Relaxed structures from a DFT study of Si on B's site at the coherent twin boundary on (111) in BN (F-43m)

They can include metastable forms and reference structures, such as a clean host or a free molecule. Learned potentials proposed many of the starting structures, and made any amorphous part.

A guest at one site (B191N192Si, charge +1), relaxed in r2SCAN:
384
Lattice="7.6573 -4.4209 0 0 8.8419 0 0 0 33.382" pbc="T T T"
N 3.826 -2.209 1.536
N 6.381 -2.21 1.537
N 0 0 1.538
N 2.554 0 1.537
N 5.105 0 1.54
N 1.277 2.211 1.537
N 3.832 2.212 1.536
N 6.382 2.209 1.537
N 0 4.417 1.536
N 2.553 4.421 1.54
N 5.104 4.421 1.537
N 1.276 6.63 1.537
B 5.099 -2.944 2.042
B 1.278 -0.738 2.043
B 3.829 -0.736 2.05
B 6.381 -0.738 2.05
B 0 1.475 2.043
B 2.559 1.477 2.042
B 5.106 1.473 2.05
B 1.277 3.683 2.05
B 3.829 3.685 2.05
B 6.38 3.683 2.043
B 0 5.887 2.042
B 2.552 5.894 2.05
N 5.095 -2.941 3.612
N 1.278 -0.738 3.625
N 3.828 -0.735 3.628
N 6.38 -0.739 3.628
N 0 1.475 3.625
N 2.564 1.48 3.612
N 5.107 1.473 3.628
N 1.278 3.682 3.628
N 3.83 3.686 3.628
N 6.38 3.683 3.625
N 0 5.882 3.612
N 2.551 5.894 3.628
B 6.357 -3.67 4.101
B 2.557 -1.476 4.142
B 5.101 -1.468 4.141
B 3.836 0.737 4.141
B 6.379 0.731 4.141
B 1.301 0.751 4.101
B 5.101 2.945 4.142
B 0 2.952 4.142
B 2.557 2.952 4.141
B 1.279 5.151 4.141
B 3.822 5.158 4.141
B 0 7.34 4.101
N 6.287 -3.63 5.68
N 2.554 -1.475 5.719
N 5.095 -1.461 5.719
N 3.845 0.739 5.719
N 6.376 0.721 5.719
N 1.372 0.791 5.679
N 0 2.949 5.719
N 5.104 2.946 5.719
N 2.563 2.96 5.719
N 1.282 5.142 5.719
N 3.813 5.16 5.719
N 0 7.258 5.679
B 3.828 -2.21 6.247
B 6.357 -2.166 6.245
Si 0.001 0 6.242
B 2.603 -0.002 6.245
B 5.105 0 6.244
B 3.83 2.211 6.247
B 6.355 2.167 6.245
B 1.301 2.255 6.245
B 0 4.42 6.247
B 2.553 4.421 6.244
B 5.055 4.419 6.245
B 1.303 6.588 6.245
N 3.83 -2.211 7.809
N 6.38 -2.208 7.81
N 2.556 0 7.81
N 5.105 0 7.809
N 1.278 2.213 7.81
N 3.828 2.21 7.809
N 6.38 2.207 7.81
N 0 4.422 7.809
N 2.553 4.421 7.809
N 5.102 4.421 7.81
N 1.278 6.628 7.81
N 0 0 7.922
B 5.101 -2.945 8.347
B 3.836 -0.739 8.346
B 6.38 -0.73 8.346
B 2.557 1.476 8.346
B 5.1 1.469 8.346
B 1.278 3.691 8.346
B 3.822 3.682 8.346
B 0 5.89 8.346
B 2.558 5.89 8.346
B 1.305 -0.753 8.381
B 0 1.506 8.381
B 6.353 3.668 8.381
N 5.106 -2.948 9.912
N 1.286 -0.742 9.926
N 3.831 -0.738 9.911
N 6.381 -0.735 9.911
N 0 1.484 9.926
N 2.552 1.473 9.912
N 5.104 1.472 9.911
N 1.277 3.686 9.911
N 3.827 3.683 9.911
N 6.372 3.679 9.926
N 0 5.895 9.912
N 2.554 5.893 9.911
B 3.829 -2.211 10.444
B 5.105 0 10.444
B 3.829 2.21 10.444
B 0 4.421 10.444
B 2.553 4.421 10.444
B 6.378 -2.205 10.45
B 0 0 10.454
B 2.559 0 10.45
B 1.28 2.215 10.45
B 6.379 2.205 10.45
B 5.099 4.421 10.45
B 1.279 6.626 10.45
N 3.829 -2.21 11.995
N 6.38 -2.209 11.998
N 0 0 11.997
N 2.555 0.001 11.998
N 5.105 0 11.995
N 1.278 2.212 11.998
N 3.829 2.211 11.995
N 6.381 2.208 11.998
N 0 4.421 11.995
N 2.553 4.421 11.995
N 5.103 4.422 11.998
N 1.277 6.629 11.998
B 6.38 -3.683 12.525
B 2.553 -1.474 12.525
B 5.104 -1.473 12.525
B 1.278 0.738 12.525
B 3.83 0.737 12.525
B 6.381 0.735 12.525
B 0 2.948 12.525
B 2.554 2.948 12.525
B 5.104 2.947 12.525
B 1.277 5.156 12.525
B 3.828 5.158 12.525
B 0 7.366 12.525
N 6.381 -3.684 14.076
N 2.553 -1.474 14.076
N 5.105 -1.473 14.077
N 1.277 0.737 14.076
N 3.829 0.737 14.077
N 6.381 0.736 14.077
N 0 2.947 14.076
N 2.553 2.947 14.077
N 5.105 2.947 14.076
N 1.276 5.157 14.077
N 3.828 5.158 14.077
N 0 7.368 14.076
B 5.105 -2.947 14.603
B 1.277 -0.737 14.603
B 3.829 -0.737 14.603
B 6.381 -0.737 14.603
B 0 1.474 14.603
B 2.553 1.474 14.603
B 5.105 1.474 14.603
B 1.277 3.684 14.603
B 3.829 3.684 14.603
B 6.381 3.684 14.603
B 0 5.894 14.603
B 2.553 5.894 14.603
N 5.105 -2.947 16.156
N 1.276 -0.737 16.156
N 3.829 -0.737 16.157
N 6.381 -0.737 16.157
N 0 1.474 16.156
N 2.553 1.474 16.156
N 5.105 1.474 16.157
N 1.277 3.684 16.157
N 3.829 3.684 16.157
N 6.381 3.684 16.156
N 0 5.894 16.156
N 2.553 5.895 16.157
B 3.829 -2.21 16.681
B 6.381 -2.211 16.681
B 0 0 16.681
B 2.553 0 16.681
B 5.105 0 16.681
B 1.277 2.21 16.681
B 3.829 2.21 16.681
B 6.381 2.21 16.681
B 0 4.421 16.681
B 2.553 4.421 16.681
B 5.105 4.421 16.681
B 1.276 6.631 16.681
N 3.829 -2.211 18.237
N 6.381 -2.211 18.237
N 0 0 18.237
N 2.553 0 18.237
N 5.105 0 18.237
N 1.276 2.21 18.237
N 3.829 2.21 18.237
N 6.381 2.21 18.237
N 0 4.421 18.237
N 2.553 4.421 18.237
N 5.105 4.421 18.237
N 1.276 6.631 18.237
B 6.381 -3.684 18.76
B 2.553 -1.474 18.76
B 5.105 -1.474 18.76
B 1.276 0.737 18.76
B 3.829 0.737 18.76
B 6.381 0.737 18.76
B 0 2.947 18.76
B 2.553 2.947 18.76
B 5.105 2.947 18.76
B 1.276 5.158 18.76
B 3.829 5.158 18.76
B 0 7.368 18.76
N 6.381 -3.684 20.318
N 2.553 -1.474 20.318
N 5.105 -1.474 20.318
N 1.276 0.737 20.318
N 3.829 0.737 20.318
N 6.381 0.737 20.318
N 0 2.947 20.318
N 2.553 2.947 20.318
N 5.105 2.947 20.318
N 1.276 5.158 20.318
N 3.829 5.158 20.318
N 0 7.368 20.318
B 5.105 -2.947 20.839
B 1.276 -0.737 20.839
B 3.829 -0.737 20.839
B 6.381 -0.737 20.839
B 0 1.474 20.839
B 2.553 1.474 20.839
B 5.105 1.474 20.839
B 1.276 3.684 20.839
B 3.829 3.684 20.839
B 6.381 3.684 20.839
B 0 5.895 20.839
B 2.553 5.895 20.839
N 5.105 -2.947 22.4
N 1.276 -0.737 22.4
N 3.829 -0.737 22.4
N 6.381 -0.737 22.4
N 0 1.474 22.4
N 2.553 1.474 22.4
N 5.105 1.474 22.4
N 1.276 3.684 22.4
N 3.829 3.684 22.4
N 6.381 3.684 22.4
N 0 5.894 22.4
N 2.553 5.894 22.4
B 3.829 -2.211 22.919
B 6.381 -2.211 22.919
B 0 0 22.919
B 2.553 0 22.919
B 5.105 0 22.919
B 1.276 2.21 22.919
B 3.829 2.21 22.919
B 6.381 2.21 22.919
B 0 4.421 22.919
B 2.553 4.421 22.919
B 5.105 4.421 22.919
B 1.276 6.631 22.919
N 3.829 -2.211 24.481
N 6.381 -2.211 24.481
N 0 0 24.481
N 2.553 0 24.481
N 5.105 0 24.481
N 1.277 2.21 24.481
N 3.829 2.21 24.481
N 6.381 2.21 24.481
N 0 4.421 24.481
N 2.553 4.421 24.481
N 5.105 4.421 24.481
N 1.277 6.631 24.481
B 6.381 -3.684 25.003
B 2.553 -1.474 25.003
B 5.105 -1.474 25.003
B 1.277 0.737 25.003
B 3.829 0.737 25.003
B 6.381 0.737 25.003
B 0 2.947 25.003
B 2.553 2.947 25.003
B 5.105 2.947 25.003
B 1.276 5.158 25.003
B 3.829 5.158 25.003
B 0 7.368 25.003
N 6.381 -3.684 26.581
N 2.553 -1.474 26.581
N 5.105 -1.474 26.581
N 1.277 0.737 26.581
N 3.829 0.737 26.581
N 6.381 0.737 26.581
N 0 2.947 26.581
N 2.553 2.947 26.581
N 5.105 2.947 26.581
N 1.277 5.158 26.581
N 3.829 5.158 26.581
N 0 7.368 26.581
B 3.829 -2.211 27.1
B 6.381 -2.211 27.099
B 0 0 27.099
B 2.553 0 27.099
B 5.105 0 27.099
B 1.277 2.21 27.099
B 3.829 2.21 27.1
B 6.381 2.21 27.099
B 0 4.421 27.1
B 2.553 4.421 27.099
B 5.105 4.421 27.099
B 1.276 6.631 27.099
N 3.829 -2.211 28.666
N 6.381 -2.211 28.666
N 0 0 28.665
N 2.553 0 28.666
N 5.105 0 28.665
N 1.277 2.21 28.666
N 3.829 2.21 28.666
N 6.381 2.21 28.666
N 0 4.421 28.666
N 2.553 4.421 28.665
N 5.105 4.421 28.666
N 1.276 6.631 28.666
B 5.105 -2.947 29.18
B 1.276 -0.737 29.18
B 3.829 -0.737 29.18
B 6.381 -0.737 29.18
B 0 1.473 29.18
B 2.553 1.474 29.18
B 5.105 1.473 29.18
B 1.277 3.684 29.18
B 3.829 3.684 29.18
B 6.381 3.684 29.18
B 0 5.894 29.18
B 2.553 5.894 29.18
N 5.105 -2.947 30.75
N 1.276 -0.737 30.749
N 3.829 -0.737 30.75
N 6.381 -0.737 30.75
N 0 1.473 30.749
N 2.553 1.474 30.75
N 5.105 1.473 30.75
N 1.277 3.684 30.75
N 3.829 3.684 30.75
N 6.382 3.684 30.749
N 0 5.894 30.75
N 2.553 5.894 30.75
B 6.381 -3.684 31.262
B 2.553 -1.474 31.262
B 5.105 -1.474 31.262
B 1.277 0.737 31.262
B 3.829 0.737 31.262
B 6.381 0.736 31.262
B 0 2.947 31.262
B 2.553 2.947 31.262
B 5.105 2.947 31.262
B 1.277 5.157 31.262
B 3.829 5.158 31.262
B 0 7.368 31.262
N 6.381 -3.684 32.834
N 2.552 -1.474 32.833
N 5.105 -1.474 32.834
N 1.277 0.737 32.834
N 3.829 0.737 32.834
N 6.381 0.736 32.834
N 0 2.947 32.833
N 2.553 2.947 32.834
N 5.106 2.947 32.833
N 1.277 5.157 32.834
N 3.829 5.158 32.834
N 0 7.368 32.834
B 3.828 -2.21 33.345
B 6.381 -2.21 33.344
B 0 0 33.344
B 2.553 0 33.344
B 5.105 0 33.346
B 1.277 2.211 33.344
B 3.83 2.211 33.345
B 6.381 2.21 33.344
B 0 4.419 33.345
B 2.553 4.421 33.346
B 5.105 4.421 33.344
B 1.277 6.631 33.344

A guest at one site (B191N192Si, charge +1), relaxed in r2SCAN:
384
Lattice="7.6573 -4.4209 0 0 8.8419 0 0 0 33.382" pbc="T T T"
N 3.828 -2.211 1.537
N 6.381 -2.211 1.537
N -0.001 0 1.537
N 2.552 0 1.537
N 5.104 0 1.537
N 1.276 2.21 1.537
N 3.828 2.21 1.537
N 6.381 2.21 1.537
N 0 4.421 1.537
N 2.552 4.421 1.537
N 5.104 4.421 1.537
N 1.276 6.631 1.537
B 5.104 -2.947 2.051
B 1.276 -0.737 2.051
B 3.828 -0.737 2.051
B 6.381 -0.737 2.051
B -0.001 1.474 2.051
B 2.552 1.474 2.051
B 5.104 1.474 2.051
B 1.276 3.684 2.051
B 3.828 3.684 2.051
B 6.381 3.684 2.051
B 0 5.895 2.051
B 2.552 5.895 2.051
N 5.104 -2.947 3.62
N 1.276 -0.737 3.621
N 3.828 -0.737 3.621
N 6.381 -0.737 3.62
N -0.001 1.474 3.621
N 2.552 1.474 3.621
N 5.104 1.474 3.62
N 1.276 3.684 3.621
N 3.828 3.684 3.62
N 6.381 3.684 3.621
N 0 5.895 3.62
N 2.552 5.895 3.62
B 6.38 -3.684 4.133
B 2.552 -1.474 4.133
B 5.104 -1.474 4.133
B 1.276 0.737 4.133
B 3.828 0.737 4.133
B 6.381 0.737 4.133
B -0.001 2.947 4.133
B 2.552 2.947 4.133
B 5.104 2.947 4.133
B 1.276 5.158 4.133
B 3.828 5.158 4.133
B -0.001 7.368 4.133
N 6.38 -3.684 5.705
N 2.552 -1.474 5.705
N 5.105 -1.474 5.705
N 1.276 0.737 5.705
N 3.828 0.737 5.705
N 6.381 0.737 5.704
N -0.001 2.947 5.705
N 2.552 2.947 5.705
N 5.104 2.947 5.705
N 1.276 5.158 5.705
N 3.828 5.158 5.704
N -0.001 7.368 5.705
B 7.656 -4.421 6.215
B 6.38 -2.21 6.216
B 2.552 0 6.215
B 5.105 0 6.215
B 7.656 0.001 6.215
B 1.276 2.211 6.215
B 3.828 2.211 6.216
B 6.38 2.209 6.215
B 2.553 4.422 6.215
B 5.103 4.421 6.215
B 1.276 6.631 6.216
B 3.829 6.63 6.215
N 6.381 -2.211 7.791
N 2.553 -0.001 7.79
N 5.106 0 7.789
N 7.656 0.002 7.789
N 1.276 2.212 7.79
N 3.828 2.21 7.791
N 6.379 2.209 7.789
N 2.553 4.423 7.789
N 5.102 4.42 7.789
N 7.656 4.42 7.79
N 1.276 6.631 7.791
N 3.83 6.63 7.789
B 7.655 -2.946 8.3
B 3.835 -0.741 8.299
B 6.382 -0.737 8.306
B 2.554 1.474 8.3
B 5.104 1.472 8.306
B 7.656 1.475 8.306
B 1.276 3.692 8.299
B 3.827 3.684 8.306
B 6.374 3.68 8.299
B 2.553 5.895 8.306
B 5.105 5.893 8.306
B 1.276 8.103 8.3
N 7.655 -2.946 9.894
N 3.839 -0.743 9.882
N 6.383 -0.737 9.896
N 2.554 1.475 9.894
N 5.104 1.471 9.896
N 7.655 1.475 9.896
N 1.276 3.697 9.882
N 3.826 3.684 9.896
N 6.369 3.678 9.882
N 2.553 5.896 9.896
N 5.105 5.892 9.896
N 1.276 8.103 9.894
B 6.376 -2.208 10.413
B 2.576 -0.014 10.373
B 5.111 -0.001 10.412
B 7.654 0.006 10.412
B 1.276 2.239 10.373
B 3.832 2.213 10.413
B 6.376 2.205 10.412
B 2.555 4.427 10.412
B 5.097 4.42 10.412
B 7.632 4.407 10.373
B 1.276 6.626 10.413
B 3.832 6.626 10.412
N 6.379 -2.21 11.989
N 2.647 -0.055 11.95
N 5.121 -0.003 11.989
N 7.651 0.015 11.989
N 3.83 2.211 11.989
N 6.37 2.198 11.989
N 1.276 2.32 11.95
N 2.558 4.436 11.989
N 5.088 4.418 11.989
N 7.562 4.366 11.95
N 1.276 6.629 11.989
N 3.839 6.618 11.989
B 5.105 -1.474 12.517
B 7.63 -1.431 12.515
Si 1.276 0.737 12.514
B 3.879 0.738 12.515
B 6.381 0.737 12.515
B 5.104 2.947 12.517
B 7.633 2.903 12.515
B 2.578 2.99 12.515
B 1.276 5.158 12.517
B 3.828 5.158 12.515
B 6.33 5.159 12.515
B 2.576 7.324 12.515
N 5.103 -1.473 14.079
N 7.654 -1.471 14.08
N 3.832 0.737 14.08
N 6.381 0.737 14.08
N 5.105 2.948 14.079
N 7.655 2.944 14.081
N 2.554 2.95 14.08
N 1.276 5.157 14.079
N 3.828 5.158 14.08
N 6.377 5.158 14.08
N 2.553 7.365 14.081
N 1.276 0.737 14.195
B 7.628 -2.931 14.648
B 3.832 -0.739 14.612
B 6.375 -0.732 14.612
B 2.581 1.49 14.648
B 5.111 1.476 14.612
B 7.656 1.466 14.612
B 1.276 3.688 14.612
B 3.834 3.688 14.612
B 6.377 3.682 14.612
B 2.553 5.887 14.612
B 5.098 5.897 14.612
B 1.276 8.072 14.648
N 5.102 -2.946 16.166
N 7.647 -2.942 16.181
N 3.828 -0.737 16.164
N 6.378 -0.736 16.166
N 2.562 1.479 16.181
N 5.106 1.475 16.166
N 1.276 3.684 16.164
N 3.83 3.685 16.166
N 6.381 3.684 16.164
N 0 5.892 16.166
N 2.552 5.892 16.166
N 1.276 8.093 16.181
B 6.373 -2.206 16.704
B 2.557 -0.003 16.702
B 5.105 0.001 16.695
B 7.655 -0.001 16.695
B 1.276 2.216 16.702
B 3.836 2.215 16.704
B 6.382 2.209 16.695
B 2.553 4.42 16.695
B 5.104 4.422 16.695
B 7.652 4.418 16.702
B 1.276 6.623 16.704
B 3.827 6.63 16.695
N 3.827 -2.211 18.247
N 2.553 -0.001 18.249
N 5.104 0 18.247
N 7.656 -0.001 18.247
N 1.276 2.211 18.249
N 6.381 2.21 18.247
N 2.552 4.42 18.247
N 5.105 4.421 18.247
N 7.656 4.42 18.249
N 6.377 -2.209 18.251
N 3.831 2.212 18.251
N 1.276 6.628 18.251
B 6.379 -3.684 18.777
B 5.103 -1.473 18.777
B 7.656 -1.473 18.777
B 1.276 0.737 18.777
B 3.83 0.737 18.777
B 6.381 0.737 18.775
B 2.553 2.948 18.777
B 5.106 2.948 18.777
B 1.276 5.156 18.777
B 3.828 5.158 18.775
B -0.001 7.367 18.777
B 2.552 7.367 18.777
N 6.38 -3.684 20.328
N 2.552 -1.474 20.328
N 5.103 -1.473 20.329
N 7.656 -1.474 20.328
N 1.276 0.737 20.328
N 3.828 0.737 20.328
N 6.381 0.737 20.328
N 2.552 2.947 20.328
N 5.105 2.948 20.329
N 1.276 5.157 20.329
N 3.828 5.158 20.328
N -0.001 7.368 20.328
B 5.104 -2.947 20.855
B 1.276 -0.737 20.855
B 3.828 -0.737 20.855
B 6.38 -0.737 20.855
B -0.001 1.474 20.855
B 2.552 1.474 20.855
B 5.105 1.474 20.855
B 1.276 3.684 20.855
B 3.828 3.684 20.855
B 6.381 3.684 20.855
B -0.001 5.894 20.855
B 2.552 5.894 20.855
N 5.104 -2.947 22.409
N 1.276 -0.737 22.408
N 3.828 -0.737 22.409
N 6.38 -0.737 22.409
N -0.001 1.473 22.408
N 2.552 1.474 22.408
N 5.104 1.474 22.409
N 1.276 3.684 22.409
N 3.828 3.684 22.409
N 6.381 3.684 22.409
N -0.001 5.894 22.409
N 2.552 5.894 22.409
B 3.828 -2.211 22.933
B 6.38 -2.211 22.933
B 0 0 22.933
B 2.552 0 22.933
B 5.104 0 22.933
B 1.276 2.21 22.933
B 3.828 2.21 22.933
B 6.381 2.21 22.933
B -0.001 4.421 22.933
B 2.552 4.421 22.933
B 5.104 4.421 22.933
B 1.276 6.631 22.933
N 3.828 -2.211 24.489
N 6.381 -2.211 24.489
N 0 0 24.489
N 2.552 0 24.489
N 5.104 0 24.489
N 1.276 2.21 24.489
N 3.828 2.21 24.489
N 6.381 2.21 24.489
N -0.001 4.421 24.489
N 2.552 4.421 24.489
N 5.104 4.421 24.489
N 1.276 6.631 24.489
B 6.381 -3.684 25.016
B 2.552 -1.474 25.016
B 5.104 -1.474 25.016
B 1.276 0.737 25.016
B 3.828 0.737 25.016
B 6.381 0.737 25.016
B -0.001 2.947 25.016
B 2.552 2.947 25.016
B 5.104 2.947 25.016
B 1.276 5.158 25.016
B 3.828 5.158 25.016
B -0.001 7.368 25.016
N 6.381 -3.684 26.587
N 2.552 -1.474 26.587
N 5.104 -1.474 26.587
N 1.276 0.737 26.587
N 3.828 0.737 26.587
N 6.381 0.737 26.587
N -0.001 2.947 26.587
N 2.552 2.947 26.587
N 5.104 2.947 26.587
N 1.276 5.158 26.587
N 3.828 5.158 26.587
N -0.001 7.368 26.587
B 3.828 -2.211 27.111
B 6.381 -2.211 27.111
B -0.001 0 27.111
B 2.552 0 27.111
B 5.104 0 27.111
B 1.276 2.21 27.111
B 3.828 2.21 27.111
B 6.381 2.21 27.111
B -0.001 4.421 27.111
B 2.552 4.421 27.111
B 5.104 4.421 27.111
B 1.276 6.631 27.111
N 3.828 -2.211 28.67
N 6.381 -2.211 28.67
N -0.001 0 28.67
N 2.552 0 28.67
N 5.104 0 28.67
N 1.276 2.21 28.67
N 3.828 2.21 28.67
N 6.381 2.21 28.67
N -0.001 4.421 28.67
N 2.552 4.421 28.67
N 5.104 4.421 28.67
N 1.276 6.631 28.67
B 5.104 -2.947 29.19
B 1.276 -0.737 29.19
B 3.828 -0.737 29.19
B 6.381 -0.737 29.19
B -0.001 1.474 29.19
B 2.552 1.474 29.19
B 5.104 1.474 29.19
B 1.276 3.684 29.19
B 3.828 3.684 29.19
B 6.381 3.684 29.19
B -0.001 5.894 29.19
B 2.552 5.894 29.19
N 5.104 -2.947 30.753
N 1.276 -0.737 30.753
N 3.828 -0.737 30.753
N 6.381 -0.737 30.753
N -0.001 1.474 30.753
N 2.552 1.474 30.753
N 5.104 1.474 30.753
N 1.276 3.684 30.753
N 3.828 3.684 30.753
N 6.381 3.684 30.753
N -0.001 5.894 30.753
N 2.552 5.894 30.753
B 6.381 -3.684 31.27
B 2.552 -1.474 31.27
B 5.104 -1.474 31.27
B 1.276 0.737 31.27
B 3.828 0.737 31.27
B 6.381 0.737 31.27
B -0.001 2.947 31.27
B 2.552 2.947 31.27
B 5.104 2.947 31.27
B 1.276 5.158 31.27
B 3.828 5.158 31.27
B -0.001 7.368 31.27
N 6.381 -3.684 32.835
N 2.552 -1.474 32.835
N 5.104 -1.474 32.835
N 1.276 0.737 32.835
N 3.828 0.737 32.835
N 6.381 0.737 32.835
N 0 2.947 32.835
N 2.552 2.947 32.835
N 5.104 2.947 32.835
N 1.276 5.158 32.835
N 3.828 5.158 32.835
N -0.001 7.368 32.835
B 3.828 -2.211 33.351
B 6.381 -2.211 33.351
B -0.001 0 33.351
B 2.552 0 33.351
B 5.104 0 33.351
B 1.276 2.21 33.351
B 3.828 2.21 33.351
B 6.381 2.21 33.351
B 0 4.421 33.351
B 2.552 4.421 33.351
B 5.104 4.421 33.351
B 1.276 6.631 33.351
